Relaxed structures: Cmc21 Si2N2O(100) on I4/mmm Ba2ZrO4(110)

3 cells of Si2N2O(100) on 2 of Ba2ZrO4(110), with [01-1] along [1-1-1]; the film is strained by +1.0% and −1.5% in the plane and +0.2% along its normal. The learned potential PET-MAD placed the film on the substrate, for up to three pairs of terminations. DFT then relaxed up to 6 Å on each side of the interface, with the rest of the substrate held and the rest of the film rigid, and the same atoms of each slab alone.

The interface (28 Ba, 60 N, 86 O, 60 Si and 14 Zr atoms), relaxed in r2SCAN+rVV10:
248
Lattice="2.9569 6.7154 0 -8.8706 6.7154 0 0 0 56" pbc="T T F"
O -4.885 6.72 6.662
O 1.029 6.72 6.662
O 0.184 2.02 7.694
Ba -6.04 4.666 7.738
O -2.772 4.699 7.683
Ba -0.126 4.666 7.738
Zr -3.233 6.717 7.704
Zr 2.681 6.717 7.704
O -2.773 8.736 7.694
Ba -6.041 8.771 7.742
Ba -0.127 8.771 7.742
O -5.729 11.415 7.683
O -7.26 6.716 9.083
O -1.346 6.716 9.083
O -4.276 6.713 9.38
O 1.638 6.713 9.38
O -5.917 4.588 10.647
O -0.003 4.588 10.647
O -5.91 8.842 10.647
O 0.004 8.842 10.647
Ba 0.011 1.976 10.7
Ba -2.942 4.741 10.701
Zr -5.942 6.715 10.655
Zr -0.029 6.715 10.655
Ba -2.946 8.691 10.7
Ba -5.899 11.457 10.701
O -7.392 6.715 12.164
O -4.435 6.715 12.164
O -1.478 6.715 12.164
O 1.478 6.715 12.164
Zr 0 0 13.643
O 0 2.119 13.643
O -2.957 4.597 13.643
Ba -5.914 4.733 13.643
Ba 0 4.733 13.643
Zr -2.957 6.715 13.643
Ba -5.914 8.698 13.643
Ba 0 8.698 13.643
O -2.957 8.834 13.643
O -5.914 11.312 13.643
O -7.392 6.715 15.121
O -4.435 6.715 15.121
O -1.478 6.715 15.121
O 1.478 6.715 15.121
Ba 0 1.982 16.599
O -5.914 4.597 16.599
O 0 4.597 16.599
Ba -2.957 4.733 16.599
Zr -5.914 6.715 16.599
Zr 0 6.715 16.599
Ba -2.957 8.698 16.599
O -5.914 8.834 16.599
O 0 8.834 16.599
Ba -5.914 11.448 16.599
O -7.392 6.715 18.078
O -4.435 6.715 18.078
O -1.478 6.715 18.078
O 1.478 6.715 18.078
Zr 0 0 19.556
O 0 2.119 19.556
O -2.957 4.597 19.556
Ba -5.914 4.733 19.556
Ba 0 4.733 19.556
Zr -2.957 6.715 19.556
Ba -5.914 8.698 19.556
Ba 0 8.698 19.556
O -2.957 8.834 19.556
O -5.914 11.312 19.556
O -7.392 6.715 21.035
O -4.435 6.715 21.035
O -1.478 6.715 21.035
O 1.478 6.715 21.035
O -0.092 4.594 22.343
Ba -2.909 8.803 22.288
O -5.654 4.632 22.377
Ba -2.918 4.734 22.392
O 0.019 8.795 22.441
Ba -6.014 11.371 22.409
Ba -0.067 1.98 22.451
Zr -5.901 6.719 22.518
O -6.003 8.784 22.459
Zr -0.012 6.699 22.575
O -7.183 6.305 24.099
O -1.588 6.549 24.12
O 1.358 6.558 24.066
O -4.382 6.937 24.154
O -2.209 9.194 24.796
O -0.028 1.585 24.985
O -6.367 11.161 24.987
Zr -2.88 7.542 25.396
Zr -5.794 13.013 25.376
Ba -5.307 4.806 25.491
Ba -6.505 8.835 25.564
Ba -0.113 5.054 25.774
Ba -2.36 1.965 25.862
O -4.339 8.438 26.835
O -2.846 4.369 26.883
O -7.147 5.572 26.963
O -1.584 7.303 27.013
O 0.321 3.079 27.128
O 1.826 6.566 27.092
Si -2.52 4.239 28.474
Si -4.368 8.67 28.45
Si -4.077 11.716 28.495
Si -0.007 2.678 28.619
Si 2.346 6.483 28.637
Si -1.926 7.099 28.601
N -3.421 10.104 28.799
N -1.738 2.715 28.862
N -1.409 5.49 28.941
N -3.598 7.216 28.987
N -8.388 7.771 28.983
N -5.716 11.723 28.992
N -5.874 8.907 29.328
N -3.912 4.437 29.484
N -6.122 6.116 29.468
N -1.221 8.376 29.521
N 0.968 6.671 29.641
N 0.742 3.818 29.699
Si -6.917 7.594 29.841
Si -2.044 9.867 29.849
Si -4.447 6.022 29.879
Si 0.451 8.291 29.914
Si -6.422 10.469 29.895
Si -0.051 5.315 29.964
O -4.249 6.383 31.449
O -7.262 7.714 31.426
O -2.44 9.934 31.433
O -2.259 1.984 31.464
O -0.547 5.454 31.494
O -6.11 10.795 31.456
Si -0.038 5.353 33.019
Si -4.452 6.032 33.017
Si -6.937 7.591 33.019
Si 0.476 8.271 33.017
Si -2.009 9.83 33.019
Si -6.423 10.509 33.017
N 0.766 3.875 33.378
N -3.917 4.436 33.381
N -6.134 6.114 33.378
N 1.011 6.674 33.381
N -1.206 8.352 33.378
N -5.889 8.912 33.381
N -1.698 2.757 33.97
N -1.454 5.555 33.967
N -3.669 7.234 33.97
N -8.354 7.793 33.967
N -3.425 10.031 33.967
N -5.64 11.711 33.97
Si -0.017 2.674 34.331
Si -2.502 4.234 34.33
Si 2.426 6.472 34.33
Si -1.988 7.151 34.331
Si -4.474 8.711 34.33
Si -3.959 11.628 34.331
O 0.21 3.041 35.898
O -2.909 4.315 35.899
O -6.69 5.279 35.898
O 2.019 6.553 35.899
O -1.762 7.518 35.898
O -4.88 8.792 35.899
Si -0.017 2.675 37.466
Si -2.502 4.234 37.467
Si 2.426 6.472 37.467
Si -1.988 7.152 37.466
Si -4.473 8.711 37.467
Si -3.959 11.628 37.466
N -1.698 2.756 37.826
N -1.453 5.555 37.829
N -3.67 7.233 37.826
N -8.353 7.793 37.829
N -3.425 10.032 37.829
N -5.641 11.71 37.826
N 0.766 3.876 38.418
N -3.918 4.435 38.415
N -6.133 6.114 38.418
N 1.01 6.674 38.415
N -1.205 8.353 38.418
N -5.889 8.912 38.415
Si -0.038 5.353 38.778
Si -4.452 6.032 38.779
Si -6.938 7.591 38.778
Si 0.476 8.27 38.779
Si -2.01 9.83 38.778
Si -6.423 10.509 38.779
O -2.254 1.921 40.347
O -0.445 5.434 40.347
O -4.226 6.398 40.347
O -7.344 7.673 40.347
O -2.416 9.911 40.347
O -6.197 10.875 40.347
Si -0.038 5.353 41.915
Si -4.452 6.032 41.914
Si -6.937 7.591 41.915
Si 0.476 8.271 41.914
Si -2.009 9.83 41.915
Si -6.423 10.509 41.914
N 0.766 3.875 42.274
N -3.917 4.436 42.277
N -6.134 6.114 42.274
N 1.011 6.674 42.277
N -1.206 8.352 42.274
N -5.889 8.912 42.277
N -1.698 2.757 42.866
N -1.454 5.555 42.863
N -3.669 7.234 42.866
N -8.354 7.793 42.863
N -3.425 10.031 42.863
N -5.64 11.711 42.866
Si -0.017 2.674 43.228
Si -2.502 4.234 43.226
Si 2.426 6.472 43.226
Si -1.988 7.151 43.228
Si -4.474 8.711 43.226
Si -3.959 11.628 43.228
O 0.179 3.062 44.794
O -2.91 4.294 44.795
O -6.72 5.3 44.794
O 2.018 6.532 44.795
O -1.792 7.538 44.794
O -4.882 8.771 44.795
Si 0.013 2.668 46.364
Si -2.462 4.284 46.356
Si 2.466 6.522 46.356
Si -1.958 7.145 46.364
Si -4.433 8.761 46.356
Si -3.929 11.622 46.364
N -1.399 5.569 46.665
N -8.298 7.807 46.665
N -3.37 10.046 46.665
N -1.672 2.792 46.757
N -3.643 7.269 46.757
N -5.615 11.746 46.757
N 0.753 3.908 47.304
N -3.895 4.453 47.282
Si -4.512 5.976 47.319
N -6.146 6.147 47.304
N 1.033 6.692 47.282
Si 0.416 8.215 47.319
N -1.218 8.385 47.304
N -5.867 8.93 47.282
Si -6.483 10.453 47.319
Si -0.102 5.389 47.869
Si -7.001 7.628 47.869
Si -2.073 9.866 47.869
O -0.465 5.511 49.34
O -7.364 7.749 49.34
O -2.436 9.988 49.34

The strained slab of Cmc21 Si2N2O(100) alone (60 N, 30 O and 60 Si atoms), relaxed in r2SCAN+rVV10:
150
Lattice="2.9569 6.7154 0 -8.8706 6.7154 0 0 0 35.84" pbc="T T F"
O 0.201 3.121 6.731
O -6.699 5.359 6.731
O -1.771 7.598 6.731
Si -0.008 2.728 8.179
Si -1.979 7.205 8.179
Si -3.95 11.682 8.179
N -1.729 2.733 8.749
Si -2.427 4.221 8.704
N -1.485 5.567 8.746
Si 2.501 6.459 8.704
N -3.7 7.21 8.749
N -8.384 7.806 8.746
Si -4.398 8.697 8.704
N -3.456 10.044 8.746
N -5.671 11.687 8.749
N -3.97 4.428 9.273
N 0.958 6.666 9.273
N -5.942 8.905 9.273
N 0.707 3.831 9.404
N -6.192 6.07 9.404
N -1.264 8.309 9.404
Si -0.066 5.319 9.677
Si -4.522 6.022 9.684
Si -6.965 7.558 9.677
Si 0.406 8.261 9.684
Si -2.037 9.796 9.677
Si -6.494 10.499 9.684
O -2.23 1.896 11.243
O -0.46 5.482 11.248
O -4.202 6.373 11.243
O -7.36 7.72 11.248
O -2.432 9.958 11.248
O -6.173 10.85 11.243
Si -0.04 5.352 12.812
Si -4.454 6.031 12.811
Si -6.939 7.59 12.812
Si 0.474 8.27 12.811
Si -2.011 9.829 12.812
Si -6.426 10.508 12.811
N 0.764 3.874 13.171
N -3.92 4.435 13.174
N -6.136 6.113 13.171
N 1.009 6.673 13.174
N -1.208 8.351 13.171
N -5.891 8.912 13.174
N -1.7 2.756 13.763
N -1.456 5.554 13.76
N -3.671 7.233 13.763
N -8.356 7.792 13.76
N -3.428 10.03 13.76
N -5.643 11.71 13.763
Si -0.019 2.673 14.124
Si -2.505 4.233 14.123
Si 2.424 6.471 14.123
Si -1.99 7.15 14.124
Si -4.476 8.71 14.123
Si -3.961 11.627 14.124
O 0.208 3.04 15.692
O -2.911 4.314 15.692
O -6.692 5.278 15.692
O 2.017 6.552 15.692
O -1.764 7.517 15.692
O -4.882 8.791 15.692
Si -0.019 2.674 17.259
Si -2.504 4.233 17.26
Si 2.424 6.471 17.26
Si -1.99 7.151 17.259
Si -4.475 8.71 17.26
Si -3.961 11.627 17.259
N -1.7 2.755 17.619
N -1.456 5.554 17.622
N -3.672 7.232 17.619
N -8.355 7.792 17.622
N -3.427 10.031 17.622
N -5.643 11.709 17.619
N 0.764 3.875 18.212
N -3.92 4.434 18.208
N -6.135 6.113 18.212
N 1.008 6.673 18.208
N -1.207 8.352 18.212
N -5.892 8.911 18.208
Si -0.041 5.352 18.572
Si -4.454 6.031 18.573
Si -6.94 7.59 18.572
Si 0.474 8.269 18.573
Si -2.012 9.829 18.572
Si -6.425 10.508 18.573
O -2.256 1.92 20.14
O -0.447 5.433 20.14
O -4.228 6.397 20.14
O -7.346 7.672 20.14
O -2.418 9.91 20.14
O -6.199 10.874 20.14
Si -0.04 5.352 21.708
Si -4.454 6.031 21.707
Si -6.939 7.59 21.708
Si 0.474 8.27 21.707
Si -2.011 9.829 21.708
Si -6.426 10.508 21.707
N 0.764 3.874 22.068
N -3.92 4.435 22.07
N -6.136 6.113 22.068
N 1.009 6.673 22.07
N -1.208 8.351 22.068
N -5.891 8.912 22.07
N -1.7 2.756 22.66
N -1.456 5.554 22.656
N -3.671 7.233 22.66
N -8.356 7.792 22.656
N -3.428 10.03 22.656
N -5.643 11.71 22.66
Si -0.019 2.673 23.021
Si -2.505 4.233 23.02
Si 2.424 6.471 23.02
Si -1.99 7.15 23.021
Si -4.476 8.71 23.02
Si -3.961 11.627 23.021
O 0.177 3.061 24.587
O -2.913 4.293 24.588
O -6.722 5.299 24.587
O 2.016 6.531 24.588
O -1.794 7.537 24.587
O -4.884 8.77 24.588
Si -2.464 4.283 26.15
Si 2.464 6.521 26.15
Si -4.435 8.76 26.15
Si 0.011 2.667 26.158
Si -1.96 7.144 26.158
Si -3.932 11.621 26.158
N -1.401 5.567 26.458
N -8.3 7.806 26.458
N -3.372 10.044 26.458
N -1.674 2.791 26.55
N -3.646 7.268 26.55
N -5.617 11.745 26.55
N 0.751 3.907 27.098
N -3.897 4.452 27.076
Si -4.514 5.975 27.112
N -6.148 6.146 27.098
N 1.031 6.691 27.076
Si 0.414 8.214 27.112
N -1.22 8.384 27.098
N -5.869 8.929 27.076
Si -6.485 10.452 27.112
Si -0.104 5.388 27.663
Si -7.003 7.627 27.663
Si -2.075 9.865 27.663
O -0.467 5.51 29.133
O -7.366 7.748 29.133
O -2.438 9.987 29.133
